Relaxed surfaces of BaAuC6 (Pmm2)

Miller indices refer to the conventional cell with roughly a = 4.9 Å, b = 4.3 Å, c = 21.2 Å. A slab's termination, or an adsorbate's site, needn't be the most stable one. Unless it was free, the lattice is the bulk crystal's, which may come from another functional.

A (112) slab (16 Au, 16 Ba and 96 C atoms), relaxed in r2SCAN+rVV10 with the first 46 atoms held:
128
Lattice="6.5337 0 0 -0.9116 22.1803 0 0 0 28.232" pbc="T T F"
C 3.735 5.93 11.98
C -0.448 21.788 12.029
C 5.13 5.814 12.224
C 4.211 15.421 12.336
Au 1.406 11.311 12.493
C 2.347 21.633 12.536
C 5.61 15.322 12.588
C 1.404 5.656 12.743
Ba 4.672 12.376 12.818
C 3.747 21.552 12.8
Ba 2.811 18.334 12.944
C 2.799 5.616 13.011
Au -0.456 18.372 12.956
C 1.874 15.189 13.112
Ba 0 8.364 13.286
C 0.014 21.398 13.313
C 3.272 15.106 13.37
C 5.598 5.403 13.509
Au 3.267 9.429 13.61
C 1.407 21.318 13.571
C 0.464 5.34 13.777
C -0.461 14.949 13.884
C 0.937 14.875 14.144
C 4.215 21.16 14.088
C 3.258 5.185 14.285
C 5.608 21.082 14.347
C 4.659 5.087 14.542
Au 0.456 1.938 14.708
Ba 3.723 1.932 14.706
C 3.735 14.692 14.652
C 5.134 14.634 14.917
C 1.875 20.924 14.859
C 0.924 4.987 15.075
C 3.275 20.844 15.123
C 2.319 4.87 15.319
C 1.4 14.478 15.431
Au 5.128 10.367 15.587
C -0.464 20.69 15.63
C 2.799 14.378 15.682
C 5.126 4.712 15.837
Ba 1.861 11.433 15.912
C 0.936 20.609 15.894
Ba 0 17.391 16.038
Au 3.267 17.429 16.05
C -0.012 4.673 16.105
C 5.597 14.246 16.207
Ba 4.54 4.367 7.094
C 2.341 6.573 8.094
C 3.648 6.575 8.341
Au 0.802 3.421 8.571
C 2.909 16.391 8.577
C 4.228 2.251 8.696
C 0.028 5.53 8.7
C 4.134 16.385 8.783
C 5.537 2.032 8.891
C 1.388 5.952 8.978
C 1.842 1.657 9.179
C 0.441 16.273 9.157
C 3.238 1.432 9.338
C 1.803 16.2 9.43
C 4.223 6.091 9.554
Ba 0.937 13.314 9.646
Ba -0.561 18.784 9.557
C 6.057 0.997 9.725
Au 4.045 12.059 9.681
C 5.63 5.837 9.78
C 0.948 0.835 9.915
Ba 2.92 8.928 9.879
C 4.721 16.026 10.014
Au 2.737 19.404 9.972
C -0.424 15.938 10.235
C 3.715 0.51 10.346
C 1.874 6.014 10.352
C 5.12 0.342 10.572
C 3.28 6.062 10.641
Au 6.088 10.281 10.597
C 2.349 15.831 10.761
C 1.402 0.059 11.038
C 3.739 15.764 11.029
C 6.068 5.923 11.132
C 1.882 22.131 11.278
C 0.94 5.911 11.416
C 0.021 15.576 11.547
Ba 0.023 3.035 11.687
C 1.411 15.542 11.812
C 4.683 21.904 11.781
Au 3.302 2.939 11.88
Ba 3.679 7.466 16.336
C 3.739 20.42 16.399
C 0.46 14.181 16.464
C 2.788 4.469 16.613
C 5.129 20.317 16.649
Au 0.336 8.467 16.765
C 4.179 4.415 16.872
C 3.266 13.999 16.976
C 1.415 20.098 17.145
C 4.653 13.939 17.235
C 0.463 4.229 17.377
C 2.814 19.987 17.384
C 1.858 4.132 17.647
Au 3.763 1.055 17.785
C 0.935 13.778 17.756
Ba 0.523 0.946 17.913
C 5.579 19.666 17.859
C 2.329 13.669 18.011
C 0.461 19.536 18.051
C 4.622 4.062 18.187
C 6.008 3.932 18.385
C 5.1 13.532 18.531
C 3.323 19.3 18.55
Au 2.26 9.393 18.601
C -0.043 13.466 18.757
C 4.69 19.033 18.756
C 2.412 3.754 18.981
C 1.062 18.691 19.021
Ba 5.419 10.618 19.234
C 3.762 3.747 19.262
C 2.88 13.165 19.295
C 2.328 18.633 19.331
Ba 3.655 16.302 19.37
Au 0.248 16.84 19.393
Ba 0.848 6.38 19.484
Au 4.278 7.568 19.509
C 0.067 3.491 19.593
C 4.237 13.08 19.565
C 1.299 3.398 19.822
C 0.545 12.965 19.944
C 1.771 12.85 20.112
